Relaxed surfaces of Sc7V9O24 (P1)

Miller indices refer to the conventional cell with roughly a = 8.3 Å, b = 8.3 Å, c = 8.3 Å, alpha = 109.8°, beta = 109.6°, gamma = 108.6°. A slab's termination, or an adsorbate's site, needn't be the most stable one. Unless it was free, the lattice is the bulk crystal's, which may come from another functional.

A (11-3) slab with CH3 added as an adsorbate (CH3O72Sc21V27, net moment 55 μB), relaxed in r2SCAN+U with the first 40 atoms held:
124
Lattice="13.4706 0 0 -6.6841 11.8056 0 0 0 22.4366" pbc="T T F"
O -5.101 11.034 6.243
O 3.22 2.005 6.274
O -1.895 10.987 6.361
O -0.349 1.97 6.563
O 6.317 2.194 6.632
O -3.276 8.005 6.627
O 10.132 2.116 6.695
O 8.206 4.907 6.699
O -2.048 5.166 6.678
O 4.927 11.22 6.684
O 5.145 4.772 6.758
O -0.526 7.925 6.774
V 3.168 0.146 7.049
Sc 8.207 2.84 7.012
Sc 1.502 2.72 7.112
V -1.697 3.21 7.103
V 9.716 6.192 7.087
Sc -4.869 9.205 7.102
V 6.18 0.316 7.16
Sc -0.003 0.027 7.277
V 10 0.236 7.275
V 4.599 2.92 7.324
V 6.592 5.895 7.28
V -0.408 6.064 7.258
V -1.837 9.274 7.358
Sc 3.519 5.836 7.508
O 5.021 7.299 7.544
Sc 1.176 8.834 7.526
Sc 4.862 9.338 7.545
O 1.681 6.769 7.57
O 2.869 9.963 7.584
O 8.107 0.755 7.762
O 7.991 7.272 7.782
O 0.056 4.164 7.871
O 2.854 3.977 7.968
O 6.81 9.774 8.05
O -0.116 10.346 8.037
O 4.634 0.982 8.213
O 1.657 1.073 8.222
O -3.538 10.189 8.22
O 11.367 3.066 9.011
O 8.325 3.24 8.985
O 10.025 5.927 8.999
O 10.205 0.144 9.283
O 6.391 5.792 9.298
O -0.473 6.244 9.269
O 12.907 0.123 9.438
O 4.926 3.406 9.373
O -1.655 8.713 9.4
O 3.483 6.034 9.514
O 1.436 8.746 9.535
O 4.651 9.142 9.534
Sc 8.438 1.216 9.767
V -0.443 4.206 9.796
Sc 1.501 6.683 9.763
Sc 8.21 6.781 9.771
V 5.085 7.196 9.826
V 2.917 10.111 9.8
V 3.154 4.067 10.011
V 9.934 4.064 9.951
V -0.182 9.998 10.007
V 6.522 9.992 10.012
Sc 1.177 0.965 10.213
V 11.574 1.349 10.186
Sc 4.769 1.465 10.194
Sc 6.739 3.933 10.187
V -2.1 6.914 10.151
Sc -3.216 9.834 10.196
O 2.832 2.176 10.507
O -5.048 10.743 10.502
O -1.756 11.247 10.509
O 1.299 11.182 10.521
O 1.324 4.734 10.574
O 6.792 8.086 10.57
O 6.744 1.903 10.74
O -0.215 2.457 10.706
O -3.861 7.919 10.734
O -1.984 4.912 10.921
O 9.837 2.25 10.957
O 8.436 5.018 10.972
O 4.637 7.127 11.73
O 3.217 9.877 11.703
O 1.701 7.12 11.76
O -0.314 9.711 11.999
O 6.285 10.248 11.953
O 11.793 0.85 12.097
O 3.52 4.249 12.064
O -1.781 7.338 12.083
O 6.169 4.033 12.198
O 4.658 1.384 12.4
O 1.246 0.808 12.485
V 2.746 2.312 12.53
O -3.171 10.03 12.466
Sc -5.196 10.61 12.497
V -1.563 11.244 12.476
V 6.277 8.198 12.573
V 6.579 2.074 12.734
V -0.229 2.216 12.713
Sc 1.7 5.156 12.652
V -3.648 7.926 12.706
Sc 1.508 10.702 12.674
V 4.908 5.42 12.771
Sc 0.156 7.851 12.822
V 3.225 8.133 12.788
V 4.577 10.832 12.793
Sc 10.092 1.981 12.93
Sc 8.009 4.963 12.946
Sc -1.868 5.302 12.921
O 6.757 0.248 13.243
O 8.118 8.647 13.166
O 8.276 2.933 13.336
O -1.822 3.258 13.323
O 1.194 3.326 13.29
O 6.535 6.339 13.295
O 9.724 6.064 13.354
O 9.74 0.047 13.452
O -0.033 5.933 13.49
O 4.769 9.024 13.578
O 1.66 8.91 13.684
O 3.315 6.253 13.832
C 3.349 6.301 15.265
H 2.464 6.824 15.63
H 4.239 6.839 15.596
H 3.36 5.289 15.68

A (11-3) slab with CH3 added as an adsorbate (CH3O72Sc21V27, net moment 55 μB), relaxed in r2SCAN+U with the first 40 atoms held:
124
Lattice="13.4706 0 0 -6.6841 11.8056 0 0 0 22.4366" pbc="T T F"
O 3.292 6.17 6.248
O 1.642 8.918 6.243
O 4.762 9.004 6.34
O -0.046 5.907 6.445
O 9.739 0.054 6.498
O 8.289 2.923 6.592
O -1.78 3.264 6.617
O 9.703 6.069 6.584
O 6.519 6.327 6.628
O 6.721 0.262 6.699
O 1.278 3.265 6.714
O 8.124 8.673 6.752
Sc 10.113 1.974 6.996
Sc 7.977 4.966 6.98
Sc -1.871 5.324 7.016
V 4.832 5.46 7.11
Sc 0.141 7.848 7.067
V 3.201 8.061 7.085
V 4.567 10.79 7.115
V 6.6 2.103 7.169
V -0.242 2.234 7.227
Sc 1.762 5.216 7.223
V -3.659 7.921 7.224
V 6.265 8.172 7.335
Sc 1.507 10.698 7.263
O 1.37 0.855 7.511
O 4.548 1.344 7.521
V 2.819 2.333 7.462
O -3.214 10.064 7.539
Sc -5.236 10.606 7.469
V -1.55 11.19 7.468
O 6.163 4.017 7.717
O 11.834 0.856 7.805
O -1.795 7.342 7.842
O 3.511 4.131 7.902
O -0.326 9.709 7.896
O 6.26 10.239 7.977
O 1.644 7.136 8.178
O 4.623 7.131 8.219
O 3.215 9.851 8.22
O 9.84 2.241 8.963
O -1.991 4.912 9.01
O 8.417 5.018 8.961
O 6.723 1.902 9.169
O -0.216 2.449 9.227
O -3.874 7.915 9.198
O 2.841 2.148 9.45
O 1.347 4.719 9.382
O 6.784 8.086 9.362
O -1.773 11.23 9.449
O 1.334 11.203 9.37
O -5.079 10.72 9.473
Sc 1.16 0.953 9.724
V 11.57 1.341 9.736
Sc 4.785 1.42 9.747
Sc 6.711 3.935 9.727
Sc -3.221 9.835 9.749
V -2.108 6.919 9.765
V -0.201 9.918 9.945
V 6.496 9.974 9.935
V 3.152 4.056 9.953
V 9.916 4.062 9.972
Sc 8.432 1.19 10.138
V -0.436 4.22 10.106
V 5.075 7.195 10.091
V 2.908 10.119 10.109
Sc 1.504 6.684 10.157
Sc 8.198 6.779 10.162
O 3.489 6.014 10.444
O 1.487 8.739 10.431
O 4.638 9.128 10.432
O 12.889 0.114 10.502
O 4.923 3.369 10.594
O -0.47 6.246 10.65
O 10.202 0.159 10.68
O 6.378 5.792 10.655
O -1.746 8.652 10.652
O 11.358 3.065 10.904
O 8.307 3.24 10.942
O 10.009 5.919 10.934
O 1.603 1.089 11.709
O 4.651 0.95 11.772
O -3.491 10.235 11.774
O 6.794 9.774 11.909
O 2.854 3.965 12
O 0.059 4.165 12.036
O -0.184 10.31 12.04
O 8.069 0.746 12.178
O 7.991 7.291 12.165
Sc 3.522 5.834 12.449
O 1.67 6.723 12.388
Sc 1.164 8.824 12.412
Sc 4.821 9.336 12.419
O 2.831 9.981 12.428
O 5.019 7.309 12.475
V 4.58 2.912 12.624
V -0.395 6.047 12.647
V -1.863 9.163 12.556
Sc 13.442 0.03 12.659
V 9.984 0.227 12.689
V 6.576 5.914 12.665
V 3.105 0.207 12.839
V 6.248 0.338 12.785
Sc 1.456 2.739 12.81
V -1.721 3.221 12.796
V 9.709 6.182 12.83
Sc -4.876 9.225 12.819
Sc 8.201 2.872 12.914
O 10.102 2.124 13.232
O 5.158 4.746 13.169
O -2.043 5.158 13.232
O -0.533 7.881 13.196
O 6.31 2.195 13.34
O 8.203 4.929 13.253
O 4.918 11.236 13.268
O -0.383 1.975 13.366
O -3.31 8.003 13.355
O 3.176 1.991 13.681
O -5.094 11.059 13.695
O -1.942 11.03 13.797
C -1.936 10.944 15.223
H -2.829 10.418 15.565
H -1.055 10.392 15.565
H 4.754 0.14 15.659
